Relaxed structures from a DFT study of Al on Si's site next to Au on Si's site in Si (Fd-3m)

They can include metastable forms, forms that only their symmetry keeps from distorting, and reference structures, such as a clean host or a free molecule. Many lattices were held, and may come from another functional. Learned potentials proposed many of the starting structures, and made any amorphous part.

A supercell with the defect (1 Al, 1 Au and 214 Si atoms, charge -1, net moment 1 μB), relaxed in HSE06:
216
Lattice="16.3327 0 0 0 0 16.3327 0 -16.3327 0" pbc="T T T"
Si 6.121 -15.652 0.681
Si 11.514 -15.67 0.738
Si 0.674 -15.569 0.665
Si 3.425 -12.909 0.679
Si 8.845 -12.932 0.685
Si 14.284 -12.941 0.685
Si 0.674 -10.215 0.674
Si 6.129 -10.199 0.684
Si 11.57 -10.211 0.682
Si 3.391 -7.477 0.678
Si 8.837 -7.494 0.685
Si 14.29 -7.486 0.679
Si 6.109 -4.761 0.68
Si 11.545 -4.792 0.687
Si 0.664 -4.736 0.666
Si 3.377 -2.027 0.665
Si 8.832 -2.049 0.688
Si 14.209 -2.041 0.678
Si 4.766 -14.285 2.043
Si 2.042 -11.565 2.041
Si 7.486 -11.565 2.043
Si 12.931 -11.567 2.046
Si 10.206 -8.85 2.043
Si 4.758 -8.838 2.037
Si 15.652 -8.847 2.038
Si 2.027 -6.106 2.028
Si 7.476 -6.123 2.04
Si 12.925 -6.132 2.047
Si 4.742 -3.392 2.031
Si 10.201 -3.407 2.047
Si 15.617 -3.382 2.022
Si 7.475 -0.682 2.048
Si 2.014 -0.649 2.012
Si 10.173 -14.293 2.075
Si 15.657 -14.263 2.063
Si 12.893 -0.698 2.073
Si 8.825 -15.656 3.425
Si 14.286 -15.653 3.396
Si 3.392 -15.648 3.392
Si 0.678 -12.91 3.421
Si 6.128 -12.928 3.406
Si 11.568 -12.933 3.405
Si 3.401 -10.201 3.399
Si 8.849 -10.211 3.407
Si 14.291 -10.203 3.406
Si 0.677 -7.475 3.394
Si 6.12 -7.484 3.402
Si 11.567 -7.492 3.409
Si 3.391 -4.757 3.396
Si 8.838 -4.765 3.405
Si 14.287 -4.759 3.398
Si 0.663 -2.027 3.375
Si 6.109 -2.041 3.4
Si 11.546 -2.047 3.43
Si 2.027 -3.389 4.745
Si 2.041 -14.286 4.765
Si 7.483 -14.287 4.775
Si 12.931 -14.294 4.764
Si 4.764 -11.563 4.759
Si 10.212 -11.571 4.769
Si 15.651 -11.556 4.776
Si 2.04 -8.837 4.756
Si 7.485 -8.846 4.763
Si 12.929 -8.85 4.771
Si 4.758 -6.119 4.757
Si 10.204 -6.126 4.765
Si 15.647 -6.118 4.757
Si 7.475 -3.401 4.762
Si 12.924 -3.407 4.771
Si 4.753 -0.674 4.76
Si 10.193 -0.682 4.782
Si 15.647 -0.677 4.759
Si 0.678 -15.651 6.123
Si 6.127 -15.652 6.121
Si 11.57 -15.654 6.13
Si 3.408 -12.926 6.121
Si 8.855 -12.933 6.133
Si 14.292 -12.931 6.128
Si 0.685 -10.196 6.123
Si 6.127 -10.208 6.125
Si 11.572 -10.215 6.134
Si 3.402 -7.482 6.12
Si 8.847 -7.488 6.127
Si 14.291 -7.48 6.12
Si 0.676 -4.754 6.115
Si 6.12 -4.764 6.123
Si 11.567 -4.769 6.13
Si 3.39 -2.038 6.117
Si 8.838 -2.046 6.131
Si 14.289 -2.04 6.125
Si 4.782 -14.284 7.47
Si 10.219 -14.292 7.498
Si 15.655 -14.29 7.49
Si 2.046 -11.562 7.478
Si 7.494 -11.568 7.487
Si 12.934 -11.576 7.498
Si 4.765 -8.844 7.482
Si 10.21 -8.85 7.489
Si 15.654 -8.837 7.476
Si 2.04 -6.117 7.475
Si 7.485 -6.124 7.485
Si 12.928 -6.131 7.487
Si 4.758 -3.398 7.476
Si 10.206 -3.405 7.488
Si 15.651 -3.398 7.486
Si 2.038 -0.678 7.487
Si 7.487 -0.679 7.487
Si 12.933 -0.68 7.492
Si 3.432 -15.649 8.816
Si 0.692 -12.924 8.839
Si 6.135 -12.929 8.845
Si 3.408 -10.206 8.845
Si 14.3 -10.199 8.839
Si 0.684 -7.485 8.833
Si 6.127 -7.486 8.846
Si 3.401 -4.758 8.839
Si 8.849 -4.769 8.85
Si 14.291 -4.769 8.841
Si 6.128 -2.044 8.838
Si 11.57 -2.044 8.849
Si 8.853 -15.656 8.853
Si 14.296 -15.654 8.856
Si 11.587 -12.945 8.872
Si 8.856 -10.213 8.851
Si 11.573 -7.495 8.852
Si 0.673 -2.034 8.856
Si 2.089 -14.284 10.163
Si 7.493 -14.292 10.211
Si 12.957 -14.301 10.244
Si 4.776 -11.566 10.204
Si 10.218 -11.576 10.216
Si 15.663 -11.555 10.194
Si 12.934 -8.858 10.213
Si 2.046 -8.84 10.2
Si 7.493 -8.848 10.206
Si 4.764 -6.12 10.202
Si 10.211 -6.131 10.209
Si 15.651 -6.137 10.195
Si 2.041 -3.4 10.205
Si 7.485 -3.404 10.204
Si 12.931 -3.408 10.205
Si 4.777 -0.678 10.191
Si 10.214 -0.684 10.217
Si 15.653 -0.668 10.231
Si 0.751 -15.63 11.519
Si 0.678 -4.782 11.549
Si 3.424 -2.04 11.548
Si 6.127 -15.652 11.567
Si 11.59 -15.677 11.602
Si 3.416 -12.922 11.561
Si 8.86 -12.94 11.578
Si 14.35 -12.934 11.575
Si 0.692 -10.2 11.563
Si 6.135 -10.207 11.568
Si 11.587 -10.231 11.582
Si 3.407 -7.481 11.564
Si 8.855 -7.495 11.572
Si 14.292 -7.489 11.569
Si 6.127 -4.767 11.567
Si 11.567 -4.767 11.571
Si 8.843 -2.047 11.57
Si 14.281 -2.048 11.58
Si 4.766 -14.289 12.928
Si 10.22 -14.304 12.943
Si 15.827 -14.237 12.885
Si 7.495 -11.574 12.93
Si 12.956 -11.603 12.939
Si 2.09 -11.522 12.923
Si 10.218 -8.86 12.93
Si 15.655 -8.85 12.929
Si 4.782 -8.831 12.923
Si 2.041 -6.125 12.926
Si 7.481 -6.137 12.925
Si 12.931 -6.126 12.932
Si 4.765 -3.404 12.924
Si 10.17 -3.44 12.931
Si 15.657 -3.425 12.902
Si 2.068 -0.68 12.892
Si 7.484 -0.683 12.931
Si 12.87 -0.783 12.983
Au 14.204 -15.462 14.089
Si 0.674 -2.027 14.207
Si 8.844 -15.658 14.297
Si 3.4 -15.648 14.287
Si 11.592 -12.962 14.313
Si 0.755 -12.873 14.271
Si 6.127 -12.929 14.291
Si 3.433 -10.175 14.288
Si 8.853 -10.213 14.294
Si 14.297 -10.216 14.293
Si 0.678 -7.484 14.29
Si 6.127 -7.481 14.292
Si 11.57 -7.491 14.292
Si 3.393 -4.754 14.288
Si 8.823 -4.788 14.295
Si 14.286 -4.758 14.292
Si 11.508 -2.106 14.309
Si 6.121 -2.043 14.291
Si 4.778 -11.552 15.649
Si 15.655 -11.589 15.641
Si 2.039 -8.846 15.65
Si 4.754 -6.121 15.647
Si 15.648 -6.121 15.649
Si 2.015 -3.374 15.62
Si 4.759 -0.676 15.647
Al 15.58 -0.625 15.596
Si 2.069 -14.253 15.652
Si 7.485 -14.292 15.654
Si 12.877 -14.341 15.748
Si 10.216 -11.579 15.655
Si 12.933 -8.852 15.651
Si 7.486 -8.849 15.651
Si 10.192 -6.144 15.653
Si 7.475 -3.409 15.653
Si 12.892 -3.436 15.669
Si 10.191 -0.693 15.664
